Relaxed structures from a DFT study of Au on Si's site at the 90° Shockley partial in Si (Fd-3m)

They can include metastable forms and reference structures, such as a clean host or a free molecule. Learned potentials proposed many of the starting structures, and made any amorphous part.

The defect in the dipole's cell (AuSi575, charge +1), relaxed in r2SCAN:
576
Lattice="18.8602 -18.9094 0.0129 21.0645 18.9094 -0.0214 0 0 15.3992" pbc="T T T"
Si 19.637 -16.153 0.026
Si 21.826 -15.351 0.026
Si 15.055 -13.005 0.02
Si 21.732 -12.995 0.017
Si 17.283 -12.214 0.021
Si 23.918 -12.167 0.013
Si 10.549 -9.866 0.019
Si 17.254 -9.843 0.014
Si 23.891 -9.827 0.006
Si 19.482 -9.058 0.011
Si 19.515 -6.694 0.009
Si 28.324 -5.953 0.007
Si 8.26 -5.884 0.013
Si 15.069 -5.896 0.005
Si 21.744 -5.904 0.003
Si 28.35 -3.618 0.002
Si 34.759 -3.553 0.038
Si 8.186 -3.51 0.003
Si 15.168 -3.529 0.003
Si 21.852 -3.543 0.001
Si 3.68 -2.759 0.028
Si 17.442 -2.755 0.001
Si 17.742 -0.404 0.008
Si 36.613 -0.419 0.036
Si 1.08 0.395 0.041
Si 33.972 2.734 0.009
Si 7.34 2.791 0.004
Si 20.262 2.75 0
Si 13.746 2.898 0.014
Si 29.336 3.427 0.033
Si 22.513 3.544 -0.002
Si 36.215 3.53 0.01
Si 15.955 3.609 0.003
Si 29.363 5.826 0.016
Si 16.016 5.946 0.007
Si 22.619 5.902 0
Si 31.609 6.641 0.003
Si 18.226 6.716 0.001
Si 24.864 6.677 0.001
Si 24.894 9.044 0.003
Si 18.248 9.065 0.007
Si 13.847 9.832 0.023
Si 27.129 9.827 0.014
Si 20.457 9.85 0.001
Si 20.423 12.206 0.003
Si 27.104 12.203 0.005
Si 15.999 12.986 0.019
Si 22.633 12.993 0.002
Si 22.535 15.351 0.005
Si 18.087 16.137 0.017
Si 30.552 -2.885 0.1
Si 3.347 -0.401 0.089
Si 7.631 0.428 0.076
Si 13.817 12.171 0.052
Si 13.35 0.615 0.261
Si 31.137 -0.656 0.446
Si 11.136 0.618 1.256
Si 11.72 -3.424 1.808
Au 33.201 -0.489 1.788
Si 27.683 -0.448 1.846
Si 23.329 0.389 1.848
Si 10.579 2.87 1.76
Si 18.416 -12.993 1.943
Si 25.024 -12.957 1.923
Si 13.896 -12.254 1.947
Si 20.626 -12.202 1.94
Si 13.894 -9.861 1.933
Si 20.593 -9.844 1.933
Si 27.187 -9.813 1.903
Si 16.132 -9.063 1.941
Si 29.41 -9.087 1.923
Si 9.431 -9.042 1.944
Si 22.802 -9.044 1.932
Si 29.398 -6.762 1.926
Si 16.167 -6.685 1.941
Si 22.831 -6.693 1.927
Si 9.435 -6.637 1.933
Si 18.413 -5.907 1.935
Si 25.049 -5.912 1.917
Si 11.687 -5.824 1.871
Si 25.142 -3.559 1.915
Si 18.519 -3.542 1.936
Si 20.77 -2.75 1.922
Si 27.365 -2.798 1.941
Si 14.057 -2.7 1.907
Si 21.053 -0.398 1.904
Si 37.702 0.395 1.937
Si 23.625 2.739 1.908
Si 4.076 2.761 1.94
Si 16.968 2.759 1.932
Si 32.741 3.396 1.949
Si 19.194 3.55 1.927
Si 25.919 3.488 1.902
Si 6.229 3.609 1.908
Si 12.713 3.732 1.919
Si 32.723 5.809 1.932
Si 19.298 5.906 1.926
Si 25.99 5.865 1.914
Si 12.735 6.041 1.927
Si 14.949 6.744 1.931
Si 21.523 6.698 1.924
Si 8.345 6.771 1.861
Si 28.268 9.027 1.937
Si 14.952 9.075 1.943
Si 21.557 9.058 1.927
Si 23.782 9.845 1.926
Si 17.152 9.855 1.93
Si 17.115 12.206 1.934
Si 23.757 12.209 1.929
Si 19.314 12.988 1.93
Si 25.98 13.007 1.931
Si 19.211 15.338 1.932
Si 21.399 16.14 1.928
Si 21.078 18.497 1.931
Si 16.315 -16.152 1.952
Si 18.523 -15.351 1.951
Si 31.598 -5.989 2.012
Si 4.834 -3.536 1.956
Si 33.709 -2.875 2.033
Si 7.058 -2.706 1.961
Si 14.53 -0.371 2.007
Si 4.478 0.413 2.009
Si 16.748 0.403 1.955
Si 30.41 2.636 2.008
Si 28.252 6.626 1.953
Si 31.528 -3.642 2.078
Si 6.792 -0.34 2.111
Si 29.934 0.299 2.263
Si 11.234 -0.34 3.464
Si 34.41 0.27 3.747
Si 26.556 0.363 3.733
Si 9.469 3.684 3.696
Si 26.086 -9.073 3.836
Si 12.775 -9.032 3.849
Si 26.086 -6.747 3.844
Si 12.792 -6.631 3.826
Si 21.849 -3.549 3.843
Si 24.078 -2.759 3.835
Si 10.659 -2.648 3.755
Si 24.324 -0.407 3.796
Si 33.998 2.651 3.834
Si 13.686 2.786 3.825
Si 20.274 2.751 3.847
Si 22.526 3.54 3.834
Si 22.63 5.904 3.842
Si 9.449 6.009 3.764
Si 18.208 6.693 3.849
Si 24.877 6.682 3.836
Si 11.643 6.775 3.849
Si 24.912 9.058 3.845
Si 27.147 12.251 3.85
Si 19.645 -16.15 3.878
Si 21.832 -15.345 3.875
Si 15.059 -13.022 3.866
Si 21.731 -12.994 3.865
Si 17.285 -12.223 3.868
Si 23.924 -12.197 3.858
Si 10.546 -9.869 3.866
Si 17.258 -9.853 3.861
Si 23.886 -9.854 3.853
Si 19.484 -9.064 3.858
Si 19.518 -6.702 3.854
Si 28.302 -6.047 3.851
Si 15.053 -5.87 3.863
Si 21.743 -5.906 3.85
Si 8.323 -5.803 3.866
Si 28.315 -3.743 3.861
Si 34.823 -3.608 3.924
Si 15.127 -3.492 3.868
Si 8.311 -3.388 3.858
Si 3.657 -2.766 3.872
Si 17.421 -2.741 3.861
Si 3.333 -0.407 3.878
Si 17.725 -0.391 3.915
Si 36.672 -0.424 3.87
Si 1.098 0.4 3.86
Si 13.432 0.427 3.899
Si 19.997 0.398 3.86
Si 26.996 2.695 3.857
Si 7.295 2.893 3.86
Si 36.213 3.512 3.851
Si 15.902 3.557 3.852
Si 29.359 5.813 3.904
Si 15.993 5.911 3.855
Si 31.606 6.637 3.859
Si 18.238 9.046 3.851
Si 11.637 9.097 3.855
Si 13.854 9.824 3.873
Si 20.448 9.838 3.853
Si 27.151 9.858 3.853
Si 13.837 12.155 3.905
Si 20.416 12.194 3.856
Si 16.025 12.948 3.874
Si 22.624 12.984 3.853
Si 22.521 15.34 3.854
Si 18.131 16.131 3.869
Si 30.446 -2.884 4.03
Si 29.335 3.409 3.955
Si 7.703 0.603 4.127
Si 29.937 -0.628 4.504
Si 9.906 0.607 5.127
Si 27.713 -0.608 5.498
Si 10.445 2.851 5.628
Si 11.709 -3.433 5.74
Si 33.467 -0.427 5.744
Si 23.316 0.402 5.744
Si 8.355 6.747 5.713
Si 16.311 -16.157 5.805
Si 18.516 -15.355 5.804
Si 18.415 -12.996 5.796
Si 25.021 -12.945 5.797
Si 13.939 -12.212 5.788
Si 20.623 -12.207 5.792
Si 20.586 -9.851 5.786
Si 13.913 -9.833 5.772
Si 27.192 -9.829 5.757
Si 16.148 -9.05 5.783
Si 22.794 -9.059 5.778
Si 29.398 -9.066 5.792
Si 9.427 -9.045 5.79
Si 16.179 -6.681 5.777
Si 22.815 -6.712 5.777
Si 29.396 -6.744 5.797
Si 9.432 -6.644 5.789
Si 31.602 -6.001 5.843
Si 18.423 -5.905 5.778
Si 25.026 -5.941 5.768
Si 11.68 -5.831 5.765
Si 4.819 -3.552 5.788
Si 25.086 -3.604 5.768
Si 18.532 -3.545 5.773
Si 27.294 -2.888 5.758
Si 33.714 -2.794 5.823
Si 7.028 -2.708 5.775
Si 14.017 -2.694 5.816
Si 20.782 -2.749 5.769
Si 21.073 -0.399 5.773
Si 4.317 0.407 5.831
Si 16.591 0.409 5.839
Si 37.761 0.401 5.775
Si 4.078 2.771 5.789
Si 16.956 2.753 5.779
Si 23.604 2.753 5.767
Si 19.19 3.542 5.769
Si 25.879 3.524 5.762
Si 32.865 3.489 5.779
Si 6.235 3.629 5.804
Si 12.659 3.585 5.752
Si 12.703 5.93 5.759
Si 19.296 5.903 5.773
Si 25.973 5.891 5.77
Si 32.785 5.871 5.771
Si 14.915 6.699 5.779
Si 21.525 6.688 5.768
Si 28.229 6.659 5.798
Si 14.936 9.041 5.795
Si 21.557 9.049 5.775
Si 28.258 9.047 5.783
Si 17.145 9.816 5.779
Si 23.782 9.832 5.772
Si 17.127 12.159 5.788
Si 23.753 12.197 5.775
Si 19.316 12.978 5.787
Si 25.973 12.993 5.774
Si 19.229 15.332 5.793
Si 21.415 16.142 5.786
Si 21.144 18.507 5.783
Si 31.585 -3.679 5.893
Si 6.526 -0.374 5.887
Si 14.268 -0.333 5.944
Si 30.637 2.67 5.872
Si 31.267 0.366 6.141
Si 9.809 -0.373 7.314
Si 26.766 0.334 7.506
Si 10.407 -2.681 7.599
Si 24.448 -0.41 7.619
Si 34.535 0.372 7.634
Si 9.463 3.673 7.588
Si 9.439 5.996 7.64
Si 19.646 -16.15 7.731
Si 21.832 -15.347 7.727
Si 15.072 -12.996 7.72
Si 21.738 -12.99 7.717
Si 17.292 -12.202 7.721
Si 23.922 -12.162 7.713
Si 10.549 -9.866 7.713
Si 17.261 -9.836 7.714
Si 23.896 -9.82 7.706
Si 12.783 -9.053 7.698
Si 19.486 -9.052 7.711
Si 26.103 -9.039 7.681
Si 12.814 -6.667 7.675
Si 19.517 -6.691 7.708
Si 26.123 -6.7 7.693
Si 8.258 -5.882 7.713
Si 15.069 -5.896 7.704
Si 21.744 -5.901 7.702
Si 28.335 -5.933 7.714
Si 28.379 -3.588 7.717
Si 34.815 -3.64 7.714
Si 8.183 -3.509 7.704
Si 15.168 -3.528 7.701
Si 21.848 -3.541 7.7
Si 3.685 -2.76 7.731
Si 17.442 -2.754 7.698
Si 24.082 -2.751 7.689
Si 17.744 -0.403 7.704
Si 36.74 -0.416 7.7
Si 19.984 0.401 7.681
Si 27.022 2.693 7.651
Si 34.02 2.703 7.717
Si 7.338 2.789 7.705
Si 20.261 2.753 7.698
Si 13.745 2.895 7.713
Si 29.331 3.43 7.725
Si 22.512 3.544 7.693
Si 36.228 3.549 7.713
Si 15.954 3.606 7.701
Si 29.361 5.827 7.71
Si 16.016 5.943 7.704
Si 22.617 5.903 7.698
Si 31.608 6.639 7.693
Si 11.644 6.737 7.68
Si 18.227 6.712 7.7
Si 24.862 6.677 7.698
Si 24.892 9.044 7.703
Si 11.642 9.059 7.687
Si 18.25 9.059 7.709
Si 13.848 9.821 7.722
Si 20.459 9.845 7.703
Si 27.127 9.828 7.71
Si 20.429 12.199 7.71
Si 27.102 12.204 7.704
Si 16.022 12.936 7.703
Si 22.636 12.99 7.705
Si 22.543 15.348 7.71
Si 18.11 16.129 7.709
Si 30.592 -2.858 7.843
Si 3.365 -0.4 7.8
Si 1.111 0.4 7.761
Si 7.623 0.426 7.779
Si 13.828 12.153 7.754
Si 13.35 0.613 7.96
Si 31.138 -0.613 8.324
Si 11.136 0.615 8.954
Si 33.33 -0.612 9.354
Si 11.72 -3.424 9.507
Si 27.593 -0.428 9.546
Si 23.316 0.392 9.546
Si 10.578 2.866 9.46
Si 18.422 -12.988 9.643
Si 25.021 -12.962 9.624
Si 13.894 -12.254 9.64
Si 20.629 -12.198 9.64
Si 13.891 -9.862 9.631
Si 20.595 -9.842 9.633
Si 27.183 -9.823 9.602
Si 16.131 -9.062 9.64
Si 29.401 -9.099 9.62
Si 9.43 -9.041 9.64
Si 22.803 -9.043 9.632
Si 29.396 -6.78 9.623
Si 16.165 -6.685 9.64
Si 22.83 -6.692 9.626
Si 9.435 -6.636 9.631
Si 18.411 -5.906 9.634
Si 25.045 -5.91 9.617
Si 11.687 -5.824 9.57
Si 25.134 -3.558 9.614
Si 18.515 -3.541 9.635
Si 33.743 -2.896 9.645
Si 27.35 -2.786 9.64
Si 14.058 -2.7 9.606
Si 20.765 -2.749 9.621
Si 21.046 -0.397 9.602
Si 37.724 0.405 9.643
Si 23.618 2.741 9.607
Si 4.075 2.759 9.643
Si 16.969 2.759 9.632
Si 32.726 3.39 9.622
Si 25.91 3.491 9.599
Si 6.226 3.606 9.61
Si 19.195 3.551 9.628
Si 12.712 3.729 9.618
Si 32.717 5.804 9.617
Si 19.297 5.908 9.63
Si 25.986 5.868 9.612
Si 12.735 6.036 9.627
Si 28.247 6.633 9.646
Si 14.95 6.736 9.63
Si 21.523 6.696 9.626
Si 8.34 6.765 9.561
Si 28.265 9.031 9.633
Si 14.955 9.063 9.641
Si 21.556 9.056 9.632
Si 17.153 9.848 9.635
Si 23.781 9.843 9.629
Si 17.119 12.191 9.641
Si 23.757 12.208 9.634
Si 19.312 12.986 9.633
Si 25.98 13.006 9.633
Si 19.214 15.336 9.632
Si 21.399 16.14 9.63
Si 21.089 18.499 9.644
Si 16.325 -16.146 9.652
Si 18.526 -15.345 9.653
Si 31.589 -6.018 9.712
Si 4.833 -3.537 9.661
Si 7.057 -2.707 9.665
Si 14.533 -0.371 9.706
Si 4.475 0.412 9.725
Si 16.752 0.403 9.655
Si 30.377 2.648 9.709
Si 31.572 -3.695 9.772
Si 6.79 -0.341 9.82
Si 29.788 0.341 9.956
Si 11.236 -0.341 11.163
Si 34.26 0.348 11.333
Si 26.506 0.37 11.447
Si 9.469 3.681 11.395
Si 26.084 -9.074 11.534
Si 12.774 -9.031 11.547
Si 26.085 -6.747 11.541
Si 12.792 -6.631 11.526
Si 28.3 -6.047 11.541
Si 21.741 -5.905 11.549
Si 28.321 -3.741 11.544
Si 21.842 -3.55 11.541
Si 24.067 -2.759 11.533
Si 10.66 -2.649 11.456
Si 24.29 -0.405 11.506
Si 36.558 -0.416 11.496
Si 33.981 2.708 11.517
Si 13.687 2.784 11.525
Si 20.274 2.751 11.549
Si 22.526 3.539 11.537
Si 36.205 3.534 11.54
Si 22.63 5.903 11.544
Si 9.449 6.005 11.462
Si 31.601 6.639 11.547
Si 24.877 6.681 11.539
Si 11.641 6.771 11.547
Si 24.912 9.057 11.546
Si 18.101 16.146 11.549
Si 19.642 -16.149 11.58
Si 21.829 -15.346 11.577
Si 15.061 -13.01 11.561
Si 21.729 -12.995 11.566
Si 17.285 -12.214 11.564
Si 23.922 -12.198 11.558
Si 10.545 -9.867 11.561
Si 23.885 -9.855 11.553
Si 17.26 -9.849 11.559
Si 19.484 -9.061 11.557
Si 19.517 -6.701 11.553
Si 15.053 -5.869 11.563
Si 8.324 -5.805 11.567
Si 34.808 -3.604 11.601
Si 15.128 -3.491 11.568
Si 8.312 -3.39 11.559
Si 3.651 -2.768 11.578
Si 17.421 -2.741 11.562
Si 3.318 -0.41 11.595
Si 17.727 -0.39 11.617
Si 1.075 0.399 11.582
Si 13.434 0.426 11.599
Si 20 0.399 11.565
Si 26.977 2.698 11.559
Si 7.295 2.891 11.56
Si 29.307 3.435 11.646
Si 15.903 3.556 11.553
Si 29.349 5.83 11.6
Si 15.993 5.909 11.557
Si 18.206 6.697 11.556
Si 11.637 9.089 11.552
Si 18.233 9.052 11.561
Si 13.856 9.81 11.571
Si 20.445 9.84 11.557
Si 27.151 9.857 11.554
Si 13.842 12.131 11.598
Si 20.411 12.196 11.56
Si 27.148 12.25 11.551
Si 16.014 12.962 11.571
Si 22.618 12.985 11.557
Si 22.513 15.342 11.558
Si 30.456 -2.882 11.695
Si 7.706 0.602 11.83
Si 29.88 -0.63 12.138
Si 9.91 0.607 12.827
Si 27.691 -0.622 13.186
Si 33.378 -0.404 13.334
Si 10.447 2.852 13.328
Si 11.711 -3.434 13.441
Si 27.283 -2.902 13.443
Si 8.355 6.746 13.411
Si 16.288 -16.157 13.494
Si 18.501 -15.363 13.5
Si 18.405 -13.002 13.494
Si 25.02 -12.946 13.496
Si 13.935 -12.209 13.484
Si 20.616 -12.212 13.492
Si 20.582 -9.856 13.485
Si 13.912 -9.831 13.472
Si 27.19 -9.831 13.454
Si 22.79 -9.064 13.477
Si 29.397 -9.069 13.485
Si 9.429 -9.048 13.49
Si 16.147 -9.05 13.482
Si 16.179 -6.68 13.478
Si 22.81 -6.717 13.475
Si 29.392 -6.747 13.487
Si 9.434 -6.647 13.488
Si 31.6 -6.01 13.524
Si 18.423 -5.905 13.478
Si 25.02 -5.948 13.465
Si 11.681 -5.832 13.465
Si 4.819 -3.554 13.489
Si 25.077 -3.612 13.461
Si 18.532 -3.545 13.475
Si 33.684 -2.765 13.492
Si 7.028 -2.71 13.476
Si 14.018 -2.694 13.517
Si 20.782 -2.75 13.472
Si 21.07 -0.4 13.483
Si 4.319 0.407 13.533
Si 16.591 0.409 13.541
Si 23.312 0.402 13.462
Si 37.623 0.387 13.456
Si 30.61 2.702 13.547
Si 4.078 2.771 13.489
Si 16.956 2.753 13.48
Si 23.603 2.752 13.472
Si 19.191 3.542 13.471
Si 25.877 3.524 13.47
Si 32.837 3.518 13.465
Si 6.235 3.629 13.504
Si 12.66 3.586 13.452
Si 12.703 5.933 13.459
Si 19.296 5.902 13.475
Si 25.974 5.89 13.474
Si 32.775 5.891 13.47
Si 14.916 6.7 13.482
Si 21.525 6.688 13.47
Si 28.229 6.662 13.503
Si 14.935 9.042 13.498
Si 21.557 9.049 13.475
Si 28.259 9.048 13.486
Si 17.136 9.837 13.489
Si 23.782 9.832 13.473
Si 17.106 12.19 13.496
Si 23.752 12.197 13.474
Si 19.3 12.994 13.483
Si 25.973 12.991 13.475
Si 19.198 15.352 13.484
Si 21.392 16.147 13.487
Si 21.057 18.503 13.483
Si 31.574 -3.692 13.565
Si 6.528 -0.375 13.589
Si 14.268 -0.332 13.645
Si 31.191 0.394 13.734
Si 9.815 -0.373 15.012
Si 26.803 0.322 15.217
Si 10.409 -2.681 15.298
Si 24.469 -0.414 15.328
Si 34.379 0.395 15.262
Si 9.465 3.677 15.287
Si 9.441 6 15.339
Si 12.784 -9.054 15.4
Si 26.098 -9.049 15.379
Si 12.814 -6.667 15.376
Si 26.114 -6.713 15.39
Si 24.088 -2.754 15.388
Si 19.982 0.4 15.387
Si 27.03 2.686 15.354
Si 11.646 6.743 15.379
Si 11.641 9.068 15.385
